Relaxed crystal structures

YRh6H12 (R-3), relaxed in r2SCAN:
{"group": "R-3", "cell": {"a": 8.667, "c": 6.973}, "sites": [["Y", "3a", 0, 0, 0], ["Rh", "18f", 0.0854, 0.2462, 0.6532], ["H", "18f", 0.0391, 0.271, 0.9036], ["H", "18f", 0.0662, 0.2043, 0.3875]]}

YFeRhGe2 (P4/nmm), relaxed in r2SCAN:
{"group": "P4/nmm", "origin": 2, "cell": {"a": 4.033, "c": 10.549}, "sites": [["Y", "2c", 0.25, 0.25, 0.2521], ["Fe", "2a", 0.75, 0.25, 0], ["Rh", "2b", 0.75, 0.25, 0.5], ["Ge", "2c", 0.25, 0.25, 0.8661], ["Ge", "2c", 0.25, 0.25, 0.6287]]}

YFeRhSi2 (P4/nmm), relaxed in r2SCAN:
{"group": "P4/nmm", "origin": 2, "cell": {"a": 4.002, "c": 9.934}, "sites": [["Y", "2c", 0.25, 0.25, 0.2438], ["Fe", "2a", 0.75, 0.25, 0], ["Rh", "2b", 0.75, 0.25, 0.5], ["Si", "2c", 0.25, 0.25, 0.8758], ["Si", "2c", 0.25, 0.25, 0.6281]]}

YTiRh2H12 (R-3m), relaxed in r2SCAN:
{"group": "R-3m", "cell": {"a": 5.982, "c": 11.45}, "sites": [["Y", "3a", 0, 0, 0], ["Ti", "3b", 0, 0, 0.5], ["Rh", "6c", 0, 0, 0.2631], ["H", "18h", 0.1183, 0.8817, 0.6407], ["H", "18h", 0.1274, 0.8726, 0.1719]]}

YRhH6 (R-3m), relaxed in r2SCAN:
{"group": "R-3m", "cell": {"a": 6.265, "c": 5.92}, "sites": [["Y", "3a", 0, 0, 0], ["Rh", "3b", 0, 0, 0.5], ["H", "18h", 0.88, 0.12, 0.3286]]}

YRhH6 (R-3m), relaxed in r2SCAN:
{"group": "R-3m", "cell": {"a": 4.424, "c": 11.633}, "sites": [["Y", "3a", 0, 0, 0], ["Rh", "3b", 0, 0, 0.5], ["H", "18h", 0.8245, 0.1755, 0.5791]]}

Y5FeRh4H30 (R-3m), relaxed in PBEsol:
{"group": "R-3m", "cell": {"a": 4.379, "c": 55.914}, "sites": [["Fe", "3a", 0, 0, 0], ["Y", "6c", 0, 0, 0.6972], ["Y", "6c", 0, 0, 0.0987], ["Y", "3b", 0, 0, 0.5], ["Rh", "6c", 0, 0, 0.3984], ["Rh", "6c", 0, 0, 0.7995], ["H", "18h", 0.1773, 0.8227, 0.014], ["H", "18h", 0.1806, 0.8194, 0.4145], ["H", "18h", 0.8194, 0.1806, 0.3823], ["H", "18h", 0.1803, 0.8197, 0.8156], ["H", "18h", 0.8198, 0.1802, 0.7833]]}

Y5RuRh4H30 (C2/m), relaxed in r2SCAN:
{"group": "C2/m", "cell": {"a": 7.722, "b": 4.498, "c": 19.268, "beta": 97.96}, "sites": [["Ru", "2a", 0, 0, 0], ["Y", "4i", 0.7295, 0, 0.1016], ["Y", "4i", 0.0716, 0, 0.2981], ["Y", "2d", 0, 0.5, 0.5], ["Rh", "4i", 0.3896, 0, 0.2003], ["Rh", "4i", 0.7917, 0, 0.3992], ["H", "4i", 0.2184, 0, 0.0156], ["H", "8j", 0.9733, 0.2614, 0.0601], ["H", "4i", 0.5378, 0, 0.2688], ["H", "4i", 0.2404, 0, 0.13], ["H", "8j", 0.282, 0.2657, 0.2334], ["H", "8j", 0.501, 0.2619, 0.1679], ["H", "4i", -0.0042, 0, 0.4376], ["H", "4i", 0.5867, 0, 0.3659], ["H", "8j", 0.7391, 0.2586, 0.4511], ["H", "8j", 0.8385, 0.2598, 0.3452]]}

Y3Fe4Rh2Ge2Si4 (I4/mmm), relaxed in r2SCAN:
{"group": "I4/mmm", "cell": {"a": 3.961, "c": 31.139}, "sites": [["Y", "2a", 0, 0, 0], ["Y", "4e", 0, 0, 0.332], ["Fe", "8g", 0, 0.5, 0.0867], ["Rh", "4d", 0, 0.5, 0.25], ["Ge", "4e", 0, 0, 0.46], ["Si", "4e", 0, 0, 0.1308], ["Si", "4e", 0, 0, 0.2084]]}

Y3Fe4Rh2Si6 (I4/mmm), relaxed in r2SCAN:
{"group": "I4/mmm", "cell": {"a": 3.944, "c": 30.704}, "sites": [["Y", "2a", 0, 0, 0], ["Y", "4e", 0, 0, 0.3334], ["Fe", "8g", 0, 0.5, 0.0839], ["Rh", "4d", 0, 0.5, 0.25], ["Si", "4e", 0, 0, 0.4611], ["Si", "4e", 0, 0, 0.1289], ["Si", "4e", 0, 0, 0.2076]]}

La2YFe4Rh2Si6 (I4/mmm), relaxed in r2SCAN:
{"group": "I4/mmm", "cell": {"a": 4.066, "c": 30.473}, "sites": [["Y", "2a", 0, 0, 0], ["La", "4e", 0, 0, 0.3377], ["Fe", "8g", 0, 0.5, 0.08], ["Rh", "4d", 0, 0.5, 0.25], ["Si", "4e", 0, 0, 0.4597], ["Si", "4e", 0, 0, 0.1201], ["Si", "4e", 0, 0, 0.2091]]}

LaYFe2Rh2GeSi3 (P4mm), relaxed in r2SCAN:
{"group": "P4mm", "cell": {"a": 4.065, "c": 10.277}, "sites": [["La", "1b", 0.5, 0.5, 0.256], ["Y", "1a", 0, 0, 0.7615], ["Fe", "2c", 0.5, 0, -0.0033], ["Rh", "2c", 0.5, 0, 0.5163], ["Ge", "1a", 0, 0, 0.1288], ["Si", "1a", 0, 0, 0.3966], ["Si", "1b", 0.5, 0.5, 0.6384], ["Si", "1b", 0.5, 0.5, 0.8765]]}

Y2ThFe4Rh2Ge2Si4 (I4/mmm), relaxed in r2SCAN:
{"group": "I4/mmm", "cell": {"a": 3.995, "c": 31.203}, "sites": [["Th", "2a", 0, 0, 0], ["Y", "4e", 0, 0, 0.3309], ["Fe", "8g", 0, 0.5, 0.0878], ["Rh", "4d", 0, 0.5, 0.25], ["Ge", "4e", 0, 0, 0.4583], ["Si", "4e", 0, 0, 0.1314], ["Si", "4e", 0, 0, 0.2089]]}

LaY2Fe4Rh2GeSi5 (Cmcm), relaxed in r2SCAN:
{"group": "Cmcm", "cell": {"a": 5.661, "b": 31.046, "c": 5.662}, "sites": [["La", "4c", 0, 0.75, 0.25], ["Y", "4c", 0, 0.4181, 0.25], ["Y", "4c", 0, 0.0816, 0.25], ["Fe", "16h", 0.2561, 0.3377, -0.006], ["Rh", "8e", 0.2501, 0, 0], ["Ge", "4c", 0, 0.2921, 0.25], ["Si", "4c", 0, 0.2076, 0.25], ["Si", "4c", 0, 0.881, 0.25], ["Si", "4c", 0, 0.6191, 0.25], ["Si", "4c", 0, 0.9589, 0.25], ["Si", "4c", 0, 0.5412, 0.25]]}

YThFe2Rh2GeSi3 (P4mm), relaxed in r2SCAN:
{"group": "P4mm", "cell": {"a": 4.022, "c": 10.369}, "sites": [["Th", "1b", 0.5, 0.5, 0.259], ["Y", "1a", 0, 0, 0.7535], ["Fe", "2c", 0.5, 0, -0.0008], ["Rh", "2c", 0.5, 0, 0.5107], ["Ge", "1a", 0, 0, 0.1409], ["Si", "1a", 0, 0, 0.3892], ["Si", "1b", 0.5, 0.5, 0.6368], ["Si", "1b", 0.5, 0.5, 0.8686]]}

LaYFe2Rh2GeSi3 (P4mm), relaxed in PBEsol:
{"group": "P4mm", "cell": {"a": 4.024, "c": 9.935}, "sites": [["La", "1b", 0.5, 0.5, 0.25], ["Y", "1a", 0, 0, 0.7759], ["Fe", "2c", 0.5, 0, 0.0018], ["Rh", "2c", 0.5, 0, 0.5207], ["Ge", "1a", 0, 0, 0.1188], ["Si", "1a", 0, 0, 0.3952], ["Si", "1b", 0.5, 0.5, 0.6474], ["Si", "1b", 0.5, 0.5, 0.8978]]}
